Relaxed structures: FrSnBr3

One point defect at a time was put into FrSnBr3: Br vacancy; Fr vacancy; Fr interstitial. The perfect cell has 35 atoms. Its lattice was held, and the atoms relaxed.

FrSnBr3 (Pm-3m), relaxed in PBEsol:
{"group": "Pm-3m", "cell": {"a": 5.79}, "sites": [["Br", "3c", 0, 0.5, 0.5], ["Fr", "1a", 0, 0, 0], ["Sn", "1b", 0.5, 0.5, 0.5]]}

A neutral Br vacancy in FrSnBr3 (Pm-3m), 35-atom cell, relaxed in r2SCAN:
34
Lattice="5.8552 -5.8552 -5.8552 -5.8552 0 -11.7105 11.7105 5.8552 0" pbc="T T T"
Sn -2.714 -2.933 -14.659
Sn 2.714 -2.922 -14.617
Br 5.428 -2.924 -14.583
Br 8.903 0.008 -14.641
Br 2.687 -2.914 -11.707
Fr 5.843 -0.019 -11.709
Br 2.928 2.928 -11.71
Br 8.942 2.932 -11.722
Fr 11.712 -0.128 -11.538
Fr -0.055 0.168 -11.533
Br 5.909 -2.948 -8.927
Sn 2.928 -2.928 -8.783
Sn 8.776 -2.926 -8.789
Br -3.092 0.012 -8.772
Br 2.878 0.006 -8.772
Br 8.783 0 -8.783
Br 14.688 -0.006 -8.794
Sn 2.904 2.931 -8.781
Br 5.684 2.866 -8.842
Sn 8.79 2.926 -8.777
Br 11.657 2.948 -8.639
Fr 5.854 0.128 -6.028
Br 3.168 -2.942 -5.859
Fr 0 0 -5.855
Fr 11.722 0.019 -5.857
Br 2.978 2.932 -5.857
Br 8.733 2.924 -5.853
Br 8.624 -2.932 -5.844
Br 12.137 2.924 -2.982
Br 3.092 -0.012 -2.939
Br 8.662 -0.008 -2.925
Sn 8.807 2.924 -2.93
Br 6.027 2.989 -2.868
Fr 11.765 5.687 -0.178

A neutral Br vacancy in FrSnBr3 (Pm-3m), 35-atom cell, relaxed in PBEsol:
34
Lattice="5.7896 -5.7896 -5.7896 -5.7896 0 -11.5791 11.5791 5.7896 0" pbc="T T T"
Sn -2.745 -2.909 -14.485
Sn 2.745 -2.881 -14.463
Br 8.769 0.003 -14.474
Br 5.511 -2.895 -14.411
Br 2.633 -2.879 -11.579
Br 2.895 2.895 -11.579
Br 8.821 2.899 -11.588
Fr 5.778 -0.035 -11.547
Fr 11.585 -0.152 -11.373
Fr -0.053 0.179 -11.379
Br 5.818 -2.913 -8.87
Br 5.69 2.831 -8.783
Sn 2.895 -2.895 -8.684
Sn 8.707 -2.904 -8.682
Br -3.052 0.014 -8.687
Br 2.839 0.006 -8.675
Br 8.684 0 -8.684
Br 14.53 -0.006 -8.694
Sn 2.849 2.907 -8.688
Sn 8.662 2.904 -8.686
Br 11.55 2.913 -8.498
Fr 5.784 0.152 -5.996
Br 3.156 -2.91 -5.79
Br 8.548 -2.899 -5.781
Fr 0 0 -5.79
Fr 11.59 0.035 -5.822
Br 2.995 2.896 -5.794
Br 8.584 2.894 -5.786
Br 11.858 2.895 -2.958
Br 3.052 -0.014 -2.892
Br 8.6 -0.003 -2.895
Sn 8.731 2.883 -2.891
Br 5.889 2.958 -2.796
Fr 11.632 5.611 -0.2

A neutral Fr vacancy in FrSnBr3 (Pm-3m), 35-atom cell, relaxed in r2SCAN:
{"group": "R-3", "cell": {"a": 21.908, "c": 10.142}, "sites": [["Br", "9e", 0, 0.5, 0], ["Br", "18f", 0.0244, 0.1221, 0.3405], ["Br", "18f", 0.0249, 0.6209, 0.3306], ["Br", "18f", 0.0738, 0.853, 0.9987], ["Fr", "18f", 0.047, 0.2361, 0.6698], ["Sn", "3b", 0, 0, 0.5], ["Sn", "18f", 0.0471, 0.2366, 0.1668]]}

A neutral Fr vacancy in FrSnBr3 (Pm-3m), 35-atom cell, relaxed in PBEsol:
{"group": "R-3", "cell": {"a": 21.663, "c": 10.028}, "sites": [["Br", "9e", 0, 0.5, 0], ["Br", "18f", 0.0244, 0.6207, 0.3311], ["Br", "18f", 0.0245, 0.1225, 0.3417], ["Br", "18f", 0.0737, 0.8524, 0.9996], ["Fr", "18f", 0.0472, 0.2365, 0.6693], ["Sn", "3b", 0, 0, 0.5], ["Sn", "18f", 0.0473, 0.2369, 0.1666]]}

A neutral Fr interstitial in FrSnBr3 (Pm-3m), 35-atom cell, relaxed in r2SCAN:
36
Lattice="5.8552 -5.8552 -5.8552 -5.8552 0 -11.7105 11.7105 5.8552 0" pbc="T T T"
Br 5.814 -3.498 -14.999
Br 8.202 -0.029 -14.755
Br 0 -2.928 -14.638
Sn 3.023 -2.862 -14.575
Br 3.508 0.029 -14.521
Fr 1.038 -0.163 -11.838
Br 8.862 2.404 -11.84
Br 8.598 -2.756 -11.659
Fr -2.928 0 -11.71
Br 2.928 2.928 -11.71
Br 3.486 -2.829 -11.645
Fr 11.62 -0.125 -11.627
Fr 5.949 0.146 -11.537
Br -0.016 -2.665 -9.131
Sn 8.778 -2.928 -8.851
Br 14.356 0 -8.877
Sn 2.928 -2.928 -8.783
Br 8.783 0 -8.783
Sn 2.847 2.902 -8.776
Br 3.21 0 -8.689
Sn 8.788 2.928 -8.715
Br 5.796 3.118 -8.749
Br 5.871 -3.19 -8.435
Br -3.091 0.017 -8.207
Fr 11.617 -0.146 -6.029
Br 2.37 -3.027 -5.921
Fr 0 0 -5.855
Fr 5.946 0.125 -5.939
Br 8.968 2.756 -5.907
Br 8.704 -2.404 -5.725
Fr 16.527 0.163 -5.728
Br 3.091 -0.017 -3.504
Br 5.914 2.737 -2.962
Sn 14.543 2.862 -2.991
Sn 8.863 2.953 -2.935
Br 11.752 3.498 -2.567

A neutral Fr interstitial in FrSnBr3 (Pm-3m), 35-atom cell, relaxed in PBEsol:
36
Lattice="5.7896 -5.7896 -5.7896 -5.7896 0 -11.5791 11.5791 5.7896 0" pbc="T T T"
Br 5.755 -3.504 -14.839
Br 8.101 -0.022 -14.592
Br 0 -2.895 -14.474
Sn 2.985 -2.848 -14.407
Br 3.478 0.022 -14.356
Fr 1.065 -0.164 -11.697
Br 8.758 2.382 -11.675
Fr -2.895 0 -11.579
Br 2.895 2.895 -11.579
Br 3.462 -2.801 -11.524
Br 8.495 -2.722 -11.548
Fr 11.481 -0.133 -11.494
Fr 5.891 0.149 -11.407
Br -0.009 -2.616 -9.049
Br 14.163 0.001 -8.766
Sn 2.895 -2.895 -8.684
Sn 8.682 -2.894 -8.728
Br 8.684 0 -8.684
Sn 2.811 2.875 -8.672
Br 5.739 3.093 -8.656
Br 3.206 -0.001 -8.603
Sn 8.686 2.894 -8.64
Br 5.799 -3.174 -8.32
Br -3.066 0.015 -8.115
Fr 11.478 -0.149 -5.962
Fr 5.888 0.133 -5.875
Br 2.328 -2.989 -5.844
Fr 0 0 -5.79
Br 8.874 2.722 -5.821
Br 8.61 -2.382 -5.694
Fr 16.304 0.164 -5.672
Br 3.066 -0.015 -3.464
Sn 14.383 2.848 -2.962
Br 5.84 2.697 -2.923
Sn 8.768 2.914 -2.907
Br 11.614 3.504 -2.53
